Relaxed point defects in RaTm2Se4 (Pnma)

Each is one defect in a periodic cell, named by the atoms that it adds and removes. Nearby atoms may have rearranged, and its site needn't be the most stable one. Unless it was free, the lattice is the bulk crystal's, which may come from another functional.

Ra in place of one Se atom (Ra13Se47Tm24, charge +3, atomic moments summing to 0.3 μB), relaxed in r2SCAN:
84
Lattice="0 -12.4921 0 -12.8793 0 0 0 0 -15.0858" pbc="T T T"
Se -4.418 -11.454 -14.867
Se -4.899 -7.307 -14.725
Se -4.898 -3.108 -14.724
Ra -10.146 -11.453 -14.161
Se -1.263 -7.1 -14.018
Se -1.266 -3.316 -14.02
Se -0.851 -11.454 -13.82
Tm -6.725 -11.453 -13.664
Tm -7.44 -7.282 -13.578
Tm -7.439 -3.132 -13.576
Tm -12.085 -5.206 -13.444
Tm -12.462 -8.974 -13.336
Tm -12.465 -1.441 -13.34
Se -10.275 -7.368 -12.801
Se -10.276 -3.042 -12.8
Ra -3.353 -9.327 -12.476
Ra -3.497 -5.208 -12.485
Ra -3.352 -1.088 -12.475
Se -6.782 -9.405 -11.826
Se -6.84 -5.207 -11.8
Se -6.779 -1.01 -11.825
Se -0.338 -5.207 -10.82
Se -0.365 -9.354 -10.745
Se -0.362 -1.058 -10.747
Ra -9.819 -5.207 -9.998
Ra -9.82 -9.355 -9.926
Ra -9.82 -1.058 -9.924
Se -3.817 -11.453 -9.846
Se -3.821 -7.284 -9.804
Se -3.819 -3.131 -9.806
Tm -5.647 -9.366 -9.125
Tm -5.672 -5.207 -9.125
Tm -5.646 -1.05 -9.126
Tm -1.069 -11.452 -8.974
Tm -1.039 -7.253 -8.995
Tm -1.038 -3.159 -8.996
Se -7.506 -11.453 -8.696
Se -7.521 -7.293 -8.684
Se -7.522 -3.121 -8.683
Se -11.365 -11.452 -7.868
Se -11.344 -7.28 -7.862
Se -11.344 -3.133 -7.863
Se -1.572 -9.36 -7.169
Se -1.55 -5.206 -7.15
Se -1.571 -1.053 -7.169
Se -5.391 -9.362 -6.388
Se -5.407 -5.207 -6.386
Se -5.39 -1.051 -6.388
Tm -7.214 -11.453 -5.957
Tm -11.888 -9.372 -6.021
Tm -11.842 -5.206 -6.006
Tm -11.887 -1.042 -6.022
Tm -7.265 -7.28 -5.92
Tm -7.265 -3.134 -5.919
Se -9.09 -9.365 -5.284
Se -9.09 -1.048 -5.283
Se -9.088 -5.206 -5.179
Ra -3.086 -11.453 -5.06
Ra -3.114 -7.281 -5.068
Ra -3.113 -3.132 -5.068
Se -12.549 -11.453 -4.214
Se -12.534 -7.299 -4.247
Se -12.533 -3.114 -4.246
Se -6.074 -11.454 -3.273
Se -6.129 -7.286 -3.256
Se -6.129 -3.131 -3.255
Ra -9.483 -11.451 -2.773
Ra -9.512 -7.307 -2.481
Ra -9.512 -3.103 -2.48
Se -2.583 -9.358 -2.342
Se -2.65 -5.208 -2.324
Se -2.583 -1.058 -2.341
Tm -0.795 -7.244 -1.706
Tm -0.795 -3.174 -1.708
Tm -0.816 -11.455 -1.585
Tm -5.312 -9.327 -1.593
Tm -5.312 -1.088 -1.592
Tm -5.426 -5.207 -1.484
Se -11.804 -5.208 -1.113
Se -11.797 -9.364 -0.998
Se -11.795 -1.052 -0.999
Se -7.874 -9.501 -0.316
Se -8.009 -5.207 -0.328
Se -7.874 -0.913 -0.315

Tm in place of one Se atom (Ra12Se47Tm25, charge +1, atomic moments summing to 1.6 μB), relaxed in r2SCAN:
84
Lattice="0 -12.4921 0 -12.8793 0 0 0 0 -15.0858" pbc="T T T"
Se -4.725 -11.456 -14.779
Tm -10.201 -11.462 -14.678
Se -4.94 -7.311 -14.726
Se -4.938 -3.103 -14.725
Se -1.148 -7.211 -13.974
Se -1.15 -3.205 -13.977
Se -0.988 -11.455 -13.895
Tm -7.5 -7.281 -13.564
Tm -7.499 -3.131 -13.562
Tm -7.117 -11.45 -13.427
Tm -12.097 -5.208 -13.432
Tm -12.251 -9.197 -13.3
Tm -12.253 -1.224 -13.295
Se -10.259 -7.263 -12.736
Se -10.26 -3.151 -12.734
Ra -3.336 -9.358 -12.559
Ra -3.413 -5.211 -12.573
Ra -3.335 -1.061 -12.559
Se -6.722 -9.289 -11.77
Se -6.796 -5.206 -11.811
Se -6.723 -1.12 -11.77
Se -0.353 -5.206 -10.792
Se -0.351 -9.373 -10.722
Se -0.355 -1.039 -10.721
Ra -9.784 -9.386 -10.071
Ra -9.784 -1.02 -10.071
Ra -9.804 -5.205 -10.014
Se -3.795 -11.453 -9.852
Se -3.791 -7.271 -9.839
Se -3.792 -3.142 -9.842
Tm -5.655 -5.205 -9.157
Tm -5.607 -9.348 -9.143
Tm -5.607 -1.066 -9.143
Tm -1.052 -11.45 -8.971
Tm -1.032 -7.259 -8.999
Tm -1.03 -3.153 -8.998
Se -7.472 -11.452 -8.719
Se -7.504 -7.292 -8.672
Se -7.505 -3.12 -8.671
Se -11.333 -11.452 -7.892
Se -11.329 -7.285 -7.876
Se -11.329 -3.126 -7.878
Se -1.576 -9.355 -7.149
Se -1.544 -5.207 -7.128
Se -1.574 -1.055 -7.149
Se -5.365 -9.362 -6.387
Se -5.366 -5.207 -6.395
Se -5.364 -1.05 -6.387
Tm -11.88 -9.366 -6.052
Tm -11.878 -1.045 -6.053
Tm -7.195 -11.452 -5.991
Tm -11.837 -5.205 -6.007
Tm -7.234 -7.269 -5.914
Tm -7.233 -3.142 -5.912
Se -9.073 -9.35 -5.32
Se -9.072 -1.061 -5.319
Se -9.074 -5.205 -5.18
Ra -3.081 -11.452 -5.009
Ra -3.09 -7.284 -5
Ra -3.089 -3.129 -5.001
Se -12.552 -11.452 -4.252
Se -12.526 -7.309 -4.234
Se -12.523 -3.102 -4.233
Se -6.101 -11.454 -3.283
Se -6.131 -7.304 -3.244
Se -6.129 -3.114 -3.244
Ra -9.467 -11.451 -2.869
Ra -9.517 -7.311 -2.463
Ra -9.518 -3.098 -2.461
Se -2.63 -9.363 -2.273
Se -2.636 -5.212 -2.266
Se -2.627 -1.055 -2.279
Tm -0.812 -11.456 -1.588
Tm -0.782 -7.284 -1.625
Tm -0.786 -3.144 -1.625
Tm -5.425 -9.386 -1.494
Tm -5.444 -5.208 -1.48
Tm -5.423 -1.031 -1.494
Se -11.798 -5.209 -1.113
Se -11.751 -9.44 -1.033
Se -11.752 -0.977 -1.033
Se -8.04 -9.509 -0.284
Se -8.022 -5.206 -0.342
Se -8.039 -0.907 -0.288

Tm in place of one Se atom (Ra12Se47Tm25, charge +3), loosely relaxed in r2SCAN:
84
Lattice="0 -12.4921 0 -12.8793 0 0 0 0 -15.0858" pbc="T T T"
Tm -10.177 -11.449 -14.873
Se -4.698 -11.453 -14.761
Se -4.967 -7.327 -14.727
Se -4.965 -3.09 -14.725
Se -1.114 -7.24 -13.966
Se -1.113 -3.173 -13.967
Se -0.972 -11.456 -13.887
Tm -7.498 -7.269 -13.531
Tm -7.497 -3.145 -13.532
Tm -7.029 -11.457 -13.449
Tm -12.074 -5.206 -13.413
Tm -12.27 -9.202 -13.26
Tm -12.265 -1.214 -13.26
Se -10.265 -7.323 -12.74
Se -10.264 -3.093 -12.737
Ra -3.422 -5.209 -12.564
Ra -3.34 -9.34 -12.524
Ra -3.339 -1.075 -12.522
Se -6.737 -9.325 -11.78
Se -6.807 -5.206 -11.804
Se -6.734 -1.093 -11.777
Se -0.342 -5.206 -10.803
Se -0.329 -9.374 -10.721
Se -0.329 -1.039 -10.725
Ra -9.776 -9.377 -9.975
Ra -9.803 -5.207 -9.984
Ra -9.775 -1.036 -9.973
Se -3.788 -11.452 -9.861
Se -3.784 -7.274 -9.839
Se -3.784 -3.141 -9.839
Tm -5.589 -9.35 -9.135
Tm -5.63 -5.207 -9.146
Tm -5.586 -1.064 -9.135
Tm -1.06 -11.455 -8.972
Tm -1.032 -7.249 -8.996
Tm -1.031 -3.161 -8.997
Se -7.456 -11.454 -8.732
Se -7.484 -7.288 -8.673
Se -7.483 -3.126 -8.673
Se -11.353 -11.453 -7.871
Se -11.336 -7.28 -7.859
Se -11.339 -3.133 -7.857
Se -1.583 -9.358 -7.166
Se -1.582 -1.057 -7.162
Se -1.543 -5.205 -7.13
Se -5.369 -9.356 -6.386
Se -5.377 -5.206 -6.386
Se -5.368 -1.058 -6.386
Tm -7.179 -11.453 -6.019
Tm -11.903 -9.363 -6.048
Tm -11.844 -5.208 -5.99
Tm -11.902 -1.049 -6.046
Tm -7.241 -7.266 -5.917
Tm -7.241 -3.146 -5.916
Se -9.08 -9.344 -5.38
Se -9.08 -1.067 -5.38
Se -9.081 -5.206 -5.175
Ra -3.095 -11.454 -5.042
Ra -3.103 -7.284 -5.027
Ra -3.102 -3.129 -5.026
Se -12.58 -11.451 -4.234
Se -12.536 -7.319 -4.212
Se -12.533 -3.098 -4.214
Se -6.1 -11.455 -3.277
Se -6.151 -7.311 -3.229
Se -6.15 -3.103 -3.228
Ra -9.458 -11.452 -3.032
Ra -9.515 -7.306 -2.492
Ra -9.514 -3.102 -2.49
Se -2.623 -9.357 -2.276
Se -2.652 -5.207 -2.258
Se -2.625 -1.059 -2.275
Tm -0.861 -11.455 -1.601
Tm -0.807 -7.241 -1.649
Tm -0.804 -3.172 -1.65
Tm -5.39 -9.37 -1.531
Tm -5.474 -5.207 -1.473
Tm -5.391 -1.044 -1.527
Se -11.806 -5.208 -1.104
Se -11.716 -9.471 -1.01
Se -11.712 -0.942 -1.009
Se -8.059 -9.566 -0.255
Se -8.042 -5.207 -0.317
Se -8.064 -0.847 -0.252

Tm in place of one Se atom (Ra12Se47Tm25, charge +5), loosely relaxed in r2SCAN:
84
Lattice="0 -12.4921 0 -12.8793 0 0 0 0 -15.0858" pbc="T T T"
Se -4.86 -11.452 -14.763
Se -4.875 -7.273 -14.768
Se -4.876 -3.139 -14.769
Se -1.066 -7.305 -13.885
Se -1.066 -3.106 -13.886
Se -1.091 -11.453 -13.83
Tm -7.429 -11.453 -13.621
Tm -7.429 -7.273 -13.61
Tm -7.43 -3.139 -13.61
Tm -12.079 -9.369 -13.516
Tm -12.086 -5.205 -13.459
Tm -12.076 -1.044 -13.517
Se -10.23 -11.453 -12.866
Se -10.234 -7.284 -12.887
Se -10.234 -3.13 -12.885
Ra -3.394 -9.35 -12.623
Ra -3.362 -5.207 -12.613
Ra -3.394 -1.065 -12.622
Se -6.781 -9.383 -11.813
Se -6.761 -5.205 -11.829
Se -6.782 -1.028 -11.811
Se -0.274 -9.452 -10.761
Se -0.298 -5.207 -10.81
Se -0.276 -0.959 -10.761
Ra -9.767 -9.259 -10.315
Ra -9.768 -1.154 -10.314
Ra -9.777 -5.209 -10.131
Se -4.01 -11.452 -9.893
Se -3.807 -3.115 -9.851
Se -3.807 -7.3 -9.85
Tm -1.397 -11.451 -9.201
Tm -5.693 -9.238 -9.222
Tm -5.659 -5.206 -9.225
Tm -5.693 -1.175 -9.225
Tm -1.037 -7.274 -9.106
Tm -1.037 -3.139 -9.108
Se -7.551 -7.27 -8.676
Se -7.55 -3.144 -8.675
Se -7.931 -11.453 -8.454
Se -11.291 -7.341 -7.921
Se -11.291 -3.075 -7.921
Se -1.502 -9.409 -7.237
Se -1.521 -5.207 -7.239
Se -1.501 -1.005 -7.239
Tm -9.973 -11.446 -6.619
Se -5.321 -9.342 -6.472
Se -5.363 -5.207 -6.456
Se -5.316 -1.071 -6.475
Tm -11.827 -5.207 -6.129
Tm -12.089 -8.894 -5.885
Tm -7.202 -7.207 -5.921
Tm -7.201 -3.208 -5.921
Tm -12.089 -1.516 -5.888
Tm -6.827 -11.456 -5.771
Se -9.097 -9.38 -5.263
Se -9.093 -1.024 -5.27
Se -9.089 -5.205 -5.226
Ra -2.99 -11.454 -5.03
Ra -3.129 -7.249 -5.034
Ra -3.126 -3.165 -5.037
Se -12.168 -11.452 -4.916
Se -12.64 -7.054 -4.172
Se -12.639 -3.359 -4.176
Se -6.164 -7.313 -3.302
Se -6.162 -3.101 -3.302
Se -6.086 -11.452 -3.219
Ra -9.529 -11.452 -2.35
Se -2.64 -9.381 -2.382
Ra -9.56 -7.261 -2.394
Ra -9.559 -3.148 -2.396
Se -2.64 -1.031 -2.384
Se -2.711 -5.207 -2.3
Tm -5.408 -9.337 -1.49
Tm -0.92 -7.268 -1.532
Tm -5.462 -5.207 -1.542
Tm -0.92 -3.145 -1.534
Tm -5.408 -1.075 -1.491
Tm -0.981 -11.452 -1.402
Se -11.934 -9.418 -1.23
Se -11.934 -0.994 -1.229
Se -11.898 -5.205 -1.109
Se -7.978 -9.363 -0.351
Se -7.977 -1.05 -0.352
Se -8.001 -5.205 -0.348

Tm in place of one Se atom (Ra12Se47Tm25, charge -1), loosely relaxed in r2SCAN:
84
Lattice="0 -12.4921 0 -12.8793 0 0 0 0 -15.0858" pbc="T T T"
Se -4.952 -3.121 -14.784
Se -4.955 -11.459 -14.749
Se -4.95 -7.327 -14.715
Se -1.058 -7.308 -13.959
Se -1.078 -3.129 -13.953
Se -1.103 -11.452 -13.947
Tm -7.543 -3.188 -13.704
Tm -7.559 -11.488 -13.641
Tm -12.083 -9.381 -13.457
Tm -7.497 -7.343 -13.547
Tm -12.064 -5.223 -13.487
Tm -12.113 -1.032 -13.495
Se -10.291 -11.457 -12.771
Se -10.274 -3.126 -12.799
Se -10.237 -7.308 -12.72
Ra -3.339 -5.245 -12.732
Ra -3.358 -9.379 -12.598
Ra -3.418 -1.052 -12.634
Se -6.867 -1.14 -12.005
Se -6.789 -5.196 -11.842
Se -6.756 -9.563 -11.652
Se -0.331 -9.371 -10.817
Se -0.24 -5.24 -10.843
Se -0.36 -1.032 -10.837
Ra -9.749 -5.156 -10.051
Se -3.594 -3.305 -10.074
Ra -9.937 -1.071 -10.078
Ra -9.755 -9.413 -9.977
Tm -6.665 -12.061 -9.908
Se -3.739 -7.153 -9.935
Se -3.9 -11.387 -9.803
Tm -5.636 -5.082 -9.237
Tm -1.081 -11.422 -9.069
Tm -5.505 -9.048 -9.061
Tm -0.996 -7.278 -9.06
Tm -0.942 -3.206 -9.107
Se -7.498 -7.17 -8.688
Se -7.141 -2.687 -8.732
Tm -4.419 -1.319 -8.454
Se -11.386 -11.472 -7.909
Se -11.319 -7.28 -7.9
Se -11.31 -3.108 -7.877
Se -1.744 -1.073 -7.284
Se -1.608 -9.352 -7.209
Se -1.56 -5.194 -7.204
Se -5.378 -5.125 -6.461
Se -5.407 -9.318 -6.356
Tm -11.916 -9.362 -6.072
Tm -11.92 -1.028 -6.053
Tm -7.323 -11.357 -6.038
Tm -11.894 -5.217 -6.048
Tm -7.264 -3.062 -5.958
Se -5.405 -0.95 -5.994
Tm -7.262 -7.214 -5.921
Se -9.127 -9.325 -5.295
Se -9.102 -5.158 -5.281
Se -9.144 -0.984 -5.317
Ra -3.118 -7.246 -5.031
Ra -3.112 -11.371 -4.942
Ra -3.096 -3.147 -4.923
Se -12.618 -11.45 -4.298
Se -12.596 -7.29 -4.285
Se -12.604 -3.112 -4.292
Se -6.226 -11.385 -3.291
Se -6.155 -7.285 -3.288
Se -6.194 -3.169 -3.267
Ra -9.575 -11.441 -2.543
Ra -9.571 -7.302 -2.536
Ra -9.575 -3.132 -2.549
Se -2.689 -9.352 -2.273
Se -2.686 -5.225 -2.253
Se -2.691 -1.032 -2.28
Tm -0.844 -11.451 -1.611
Tm -0.825 -7.302 -1.628
Tm -0.835 -3.12 -1.619
Tm -5.505 -1.023 -1.552
Tm -5.493 -9.379 -1.493
Tm -5.484 -5.228 -1.507
Se -11.847 -5.208 -1.165
Se -11.855 -1.037 -1.164
Se -11.849 -9.38 -1.145
Se -8.059 -5.288 -0.366
Se -8.077 -1.057 -0.435
Se -8.063 -9.365 -0.338

Tm in place of one Se atom (Ra12Se47Tm25, charge +2, atomic moments summing to 0.7 μB), relaxed in r2SCAN:
84
Lattice="0 -12.4921 0 -12.8793 0 0 0 0 -15.0858" pbc="T T T"
Se -4.694 -11.456 -14.787
Tm -10.166 -11.436 -14.685
Se -4.948 -7.319 -14.724
Se -4.948 -3.095 -14.727
Se -1.159 -7.199 -13.987
Se -1.157 -3.211 -13.984
Se -0.976 -11.457 -13.884
Tm -7.496 -7.273 -13.554
Tm -7.495 -3.138 -13.555
Tm -7.062 -11.461 -13.437
Tm -12.088 -5.211 -13.432
Tm -12.291 -9.166 -13.304
Tm -12.296 -1.254 -13.287
Se -10.263 -7.293 -12.737
Se -10.267 -3.121 -12.739
Ra -3.431 -5.208 -12.565
Ra -3.346 -9.355 -12.545
Ra -3.348 -1.064 -12.544
Se -6.742 -9.304 -11.768
Se -6.803 -5.206 -11.804
Se -6.733 -1.118 -11.767
Se -0.349 -5.205 -10.803
Se -0.332 -9.379 -10.729
Se -0.34 -1.037 -10.726
Ra -9.779 -9.371 -10.01
Ra -9.802 -5.206 -10.002
Ra -9.774 -1.041 -10.014
Se -3.794 -11.454 -9.855
Se -3.791 -7.272 -9.84
Se -3.789 -3.142 -9.839
Tm -5.603 -9.35 -9.137
Tm -5.649 -5.205 -9.147
Tm -5.602 -1.067 -9.135
Tm -1.058 -11.451 -8.971
Tm -1.031 -7.256 -9.003
Tm -1.031 -3.159 -8.998
Se -7.47 -11.454 -8.72
Se -7.5 -7.291 -8.673
Se -7.501 -3.122 -8.671
Se -11.341 -11.453 -7.891
Se -11.331 -7.284 -7.871
Se -11.331 -3.129 -7.872
Se -1.575 -9.355 -7.159
Se -1.576 -1.057 -7.159
Se -1.542 -5.208 -7.133
Se -5.366 -9.363 -6.386
Se -5.367 -5.208 -6.389
Se -5.367 -1.049 -6.384
Tm -11.885 -9.368 -6.05
Tm -11.885 -1.046 -6.053
Tm -7.192 -11.451 -5.995
Tm -11.839 -5.205 -6.001
Tm -7.233 -7.268 -5.915
Tm -7.231 -3.145 -5.913
Se -9.075 -9.345 -5.34
Se -9.075 -1.066 -5.341
Se -9.076 -5.206 -5.181
Ra -3.083 -11.452 -5.022
Ra -3.096 -7.284 -5.015
Ra -3.097 -3.129 -5.018
Se -12.562 -11.456 -4.245
Se -12.528 -7.313 -4.231
Se -12.527 -3.098 -4.228
Se -6.098 -11.452 -3.281
Se -6.136 -7.306 -3.239
Se -6.132 -3.114 -3.24
Ra -9.459 -11.451 -2.926
Ra -9.514 -7.313 -2.478
Ra -9.511 -3.096 -2.475
Se -2.624 -9.358 -2.274
Se -2.641 -5.207 -2.268
Se -2.618 -1.059 -2.281
Tm -0.825 -11.456 -1.591
Tm -0.79 -7.264 -1.646
Tm -0.791 -3.159 -1.646
Tm -5.406 -9.381 -1.509
Tm -5.451 -5.208 -1.478
Tm -5.409 -1.033 -1.511
Se -11.796 -5.207 -1.113
Se -11.745 -9.454 -1.017
Se -11.728 -0.956 -1.003
Se -8.046 -9.525 -0.271
Se -8.028 -5.206 -0.337
Se -8.039 -0.881 -0.275

Tm in place of one Se atom (Ra12Se47Tm25, charge +4, atomic moments summing to 0.5 μB), loosely relaxed in r2SCAN:
84
Lattice="0 -12.4921 0 -12.8793 0 0 0 0 -15.0858" pbc="T T T"
Tm -10.221 -11.45 -14.878
Se -4.612 -11.453 -14.781
Se -4.972 -7.335 -14.722
Se -4.973 -3.081 -14.723
Se -1.172 -7.193 -13.997
Se -1.17 -3.22 -13.998
Se -0.82 -11.454 -13.866
Tm -6.934 -11.454 -13.496
Tm -7.49 -7.268 -13.526
Tm -7.491 -3.146 -13.525
Tm -12.072 -5.207 -13.419
Tm -12.329 -9.065 -13.284
Tm -12.327 -1.347 -13.287
Se -10.267 -7.327 -12.732
Se -10.268 -3.088 -12.731
Ra -3.335 -9.341 -12.508
Ra -3.46 -5.208 -12.545
Ra -3.334 -1.075 -12.508
Se -6.76 -9.346 -11.778
Se -6.822 -5.207 -11.792
Se -6.755 -1.07 -11.777
Se -0.339 -5.207 -10.816
Se -0.301 -9.376 -10.734
Se -0.3 -1.039 -10.735
Ra -9.801 -5.207 -9.96
Se -3.79 -11.454 -9.866
Ra -9.77 -9.343 -9.896
Ra -9.768 -1.069 -9.897
Se -3.784 -7.279 -9.838
Se -3.784 -3.136 -9.839
Tm -5.589 -9.35 -9.126
Tm -5.625 -5.206 -9.127
Tm -5.588 -1.065 -9.127
Tm -1.061 -11.454 -8.976
Tm -1.03 -7.246 -8.999
Tm -1.029 -3.166 -8.999
Se -7.456 -11.454 -8.738
Se -7.477 -7.281 -8.671
Se -7.478 -3.133 -8.671
Se -11.36 -11.453 -7.866
Se -11.341 -7.275 -7.848
Se -11.342 -3.138 -7.847
Se -1.583 -9.359 -7.178
Se -1.582 -1.056 -7.176
Se -1.545 -5.207 -7.136
Se -5.367 -9.357 -6.38
Se -5.377 -5.207 -6.373
Se -5.366 -1.057 -6.381
Tm -7.172 -11.453 -6.029
Tm -11.911 -9.362 -6.043
Tm -11.847 -5.207 -5.987
Tm -11.91 -1.051 -6.042
Tm -7.241 -7.267 -5.916
Tm -7.24 -3.145 -5.915
Se -9.083 -9.349 -5.394
Se -9.083 -1.063 -5.39
Se -9.082 -5.206 -5.179
Ra -3.091 -11.454 -5.048
Ra -3.106 -7.286 -5.043
Ra -3.105 -3.127 -5.043
Se -12.576 -11.452 -4.223
Se -12.538 -7.319 -4.214
Se -12.536 -3.096 -4.214
Se -6.099 -11.454 -3.273
Se -6.152 -7.317 -3.227
Se -6.152 -3.098 -3.224
Ra -9.45 -11.449 -3.039
Ra -9.509 -7.304 -2.501
Ra -9.508 -3.104 -2.5
Se -2.614 -9.354 -2.275
Se -2.668 -5.209 -2.276
Se -2.614 -1.062 -2.273
Tm -0.819 -7.218 -1.685
Tm -0.818 -3.199 -1.685
Tm -0.862 -11.454 -1.613
Tm -5.373 -9.367 -1.541
Tm -5.484 -5.207 -1.469
Tm -5.373 -1.046 -1.538
Se -11.804 -5.208 -1.108
Se -11.705 -9.459 -0.999
Se -11.702 -0.955 -0.999
Se -8.049 -5.206 -0.309
Se -8.089 -9.597 -0.228
Se -8.091 -0.818 -0.224

Tm in place of one Ra atom (Ra11Se48Tm25, charge +1), relaxed in r2SCAN:
84
Lattice="0 -12.4921 0 -12.8793 0 0 0 0 -15.0858" pbc="T T T"
Se -4.907 -11.451 -14.731
Se -4.896 -7.285 -14.738
Se -4.896 -3.125 -14.739
Se -1.04 -11.45 -13.984
Se -1.044 -7.277 -13.928
Se -1.043 -3.131 -13.929
Tm -7.477 -11.451 -13.608
Tm -7.454 -7.268 -13.585
Tm -7.454 -3.14 -13.584
Tm -12.055 -9.371 -13.504
Tm -12.059 -5.202 -13.462
Tm -12.054 -1.035 -13.505
Se -10.237 -11.451 -12.753
Se -10.226 -7.282 -12.758
Se -10.226 -3.126 -12.757
Ra -3.326 -9.366 -12.66
Ra -3.325 -1.045 -12.658
Ra -3.356 -5.206 -12.611
Se -6.742 -9.381 -11.828
Se -6.769 -5.203 -11.782
Se -6.74 -1.027 -11.827
Se -0.321 -9.328 -10.834
Se -0.346 -5.203 -10.791
Se -0.322 -1.083 -10.835
Ra -9.79 -9.349 -10.056
Ra -9.79 -1.06 -10.056
Ra -9.816 -5.205 -10.021
Se -3.811 -7.31 -9.864
Se -3.812 -3.101 -9.864
Se -3.769 -11.451 -9.643
Tm -0.764 -11.451 -9.168
Tm -5.745 -9.293 -9.243
Tm -5.617 -5.205 -9.159
Tm -5.742 -1.115 -9.242
Tm -1.047 -7.262 -9.049
Tm -1.047 -3.146 -9.048
Se -7.505 -11.451 -8.672
Se -7.514 -7.269 -8.631
Se -7.512 -3.14 -8.632
Se -11.239 -11.45 -7.881
Se -11.377 -7.307 -7.883
Se -11.378 -3.101 -7.882
Se -1.547 -9.484 -7.192
Se -1.597 -5.205 -7.177
Se -1.548 -0.927 -7.189
Tm -3.484 -11.451 -6.916
Se -5.323 -9.449 -6.431
Se -5.343 -5.205 -6.387
Se -5.323 -0.96 -6.43
Tm -11.819 -9.384 -5.98
Tm -11.906 -5.206 -6.036
Tm -11.82 -1.025 -5.98
Tm -7.295 -11.451 -5.855
Tm -7.235 -7.235 -5.864
Tm -7.235 -3.174 -5.866
Se -9.059 -9.336 -5.235
Se -9.087 -5.205 -5.249
Se -9.06 -1.072 -5.236
Ra -3.065 -7.401 -4.973
Ra -3.065 -3.011 -4.973
Se -12.502 -11.45 -4.281
Se -12.56 -7.295 -4.275
Se -12.559 -3.115 -4.276
Se -6.18 -11.451 -3.27
Se -6.118 -7.298 -3.28
Se -6.118 -3.116 -3.28
Ra -9.547 -11.45 -2.463
Ra -9.548 -7.286 -2.468
Ra -9.547 -3.12 -2.469
Se -2.647 -5.206 -2.329
Se -2.663 -9.34 -2.23
Se -2.663 -1.071 -2.232
Tm -0.888 -11.452 -1.735
Tm -0.828 -7.301 -1.608
Tm -0.828 -3.111 -1.609
Tm -5.42 -9.396 -1.532
Tm -5.402 -5.205 -1.508
Tm -5.42 -1.013 -1.533
Se -11.837 -9.371 -1.157
Se -11.837 -1.04 -1.158
Se -11.828 -5.206 -1.13
Se -7.984 -5.204 -0.351
Se -7.997 -9.355 -0.33
Se -7.997 -1.054 -0.33
